Relaxed point defects in BeZnSi2As4 (I-4)

Each is one defect in a periodic cell, named by the atoms that it adds and removes. Nearby atoms may have rearranged, and its site needn't be the most stable one. Unless it was free, the lattice is the bulk crystal's, which may come from another functional.

Na in place of one Zn atom (As48Be12NaSi24Zn11, charge -1), relaxed in r2SCAN:
96
Lattice="-8.1958 -8.1958 -5.4053 8.1958 -8.1958 -5.4053 5.4639 -5.4639 10.8106" pbc="T T T"
Na -0.011 -13.653 -8.111
As 4.025 -12.301 -6.708
As 1.53 -15.106 -6.605
As -1.54 -12.201 -6.595
Si 0.029 -16.411 -5.401
Be 2.749 -13.664 -5.387
Si -5.465 -10.914 -5.403
Si -0.031 -10.908 -5.393
Si 5.454 -10.923 -5.415
Be -2.745 -8.182 -5.397
Be 2.718 -8.216 -5.398
As 6.741 -7.002 -4.212
As -1.368 -14.969 -4.115
As 4.105 -14.945 -4.092
As 1.352 -12.37 -4.117
As 6.843 -12.34 -4.111
As -6.829 -9.479 -4.095
As -1.369 -9.456 -4.089
As 4.038 -9.542 -4.096
As -4.094 -6.891 -4.093
As 1.381 -6.893 -4.101
Zn 2.731 -16.397 -2.711
Si 0.001 -13.675 -2.708
Si 5.485 -13.644 -2.702
Zn 2.694 -10.96 -2.694
Zn -2.694 -10.946 -2.713
Zn 8.199 -10.91 -2.703
Si -5.432 -8.221 -2.664
Si -0.002 -8.173 -2.686
Si 5.434 -8.224 -2.739
Zn -2.732 -5.46 -2.701
Zn 2.744 -5.458 -2.701
As 4.148 -17.75 -1.29
As 1.299 -15.045 -1.298
As 6.765 -15.02 -1.298
As -1.279 -12.299 -1.291
As 4.161 -12.285 -1.298
As -4.115 -9.614 -1.298
As 1.295 -9.562 -1.288
As 6.761 -9.56 -1.307
As -1.295 -6.8 -1.28
As 4.175 -6.824 -1.302
As 1.303 -4.108 -1.294
Be 5.468 -16.377 -0.019
Si 2.737 -13.672 -0.001
Si 8.201 -13.657 0.009
Be -5.457 -10.925 0.005
Be 0.002 -10.922 0.005
Be 5.471 -10.923 -0.021
Si -2.725 -8.197 0.003
Si 2.738 -8.19 -0.002
Be 5.45 -5.46 0.022
Be 0.003 -5.449 0.012
As 6.923 -17.585 1.198
As 1.364 -17.683 1.306
As 4.103 -15.107 1.304
As 9.622 -15.047 1.31
As -4.091 -12.206 1.303
As 1.368 -12.219 1.29
As 6.8 -12.227 1.289
As 9.56 -9.661 1.318
As -1.344 -9.62 1.309
As 4.126 -9.631 1.283
As 1.358 -6.754 1.304
As 4.099 -4.167 1.312
Si 2.702 -16.359 2.739
Si 8.228 -16.366 2.671
Zn 5.466 -13.674 2.699
Zn -0.03 -13.622 2.695
Zn 10.952 -13.621 2.72
Si 8.179 -10.954 2.704
Si -2.729 -10.907 2.713
Si 2.756 -10.927 2.69
Zn 0.012 -8.192 2.716
Zn 5.472 -8.195 2.699
Si 2.719 -5.449 2.716
As 1.388 -14.963 4.104
As 6.896 -15.028 4.101
As -1.438 -12.276 4.119
As 4.035 -12.314 4.104
As 9.46 -12.314 4.112
As 1.469 -9.555 4.091
As 6.896 -9.559 4.108
As 4.032 -6.835 4.102
As 1.424 -4.076 4.117
Si 10.905 -10.956 5.396
Si 0.022 -10.896 5.395
Si 5.463 -10.936 5.4
Be 2.74 -8.186 5.405
Be 8.2 -8.203 5.409
Si 5.463 -5.463 5.405
As 4.092 -9.497 6.696
As 6.841 -6.899 6.699
Si 5.464 -8.206 8.101
As 4.176 -6.826 9.502
Be 5.466 -5.475 10.794
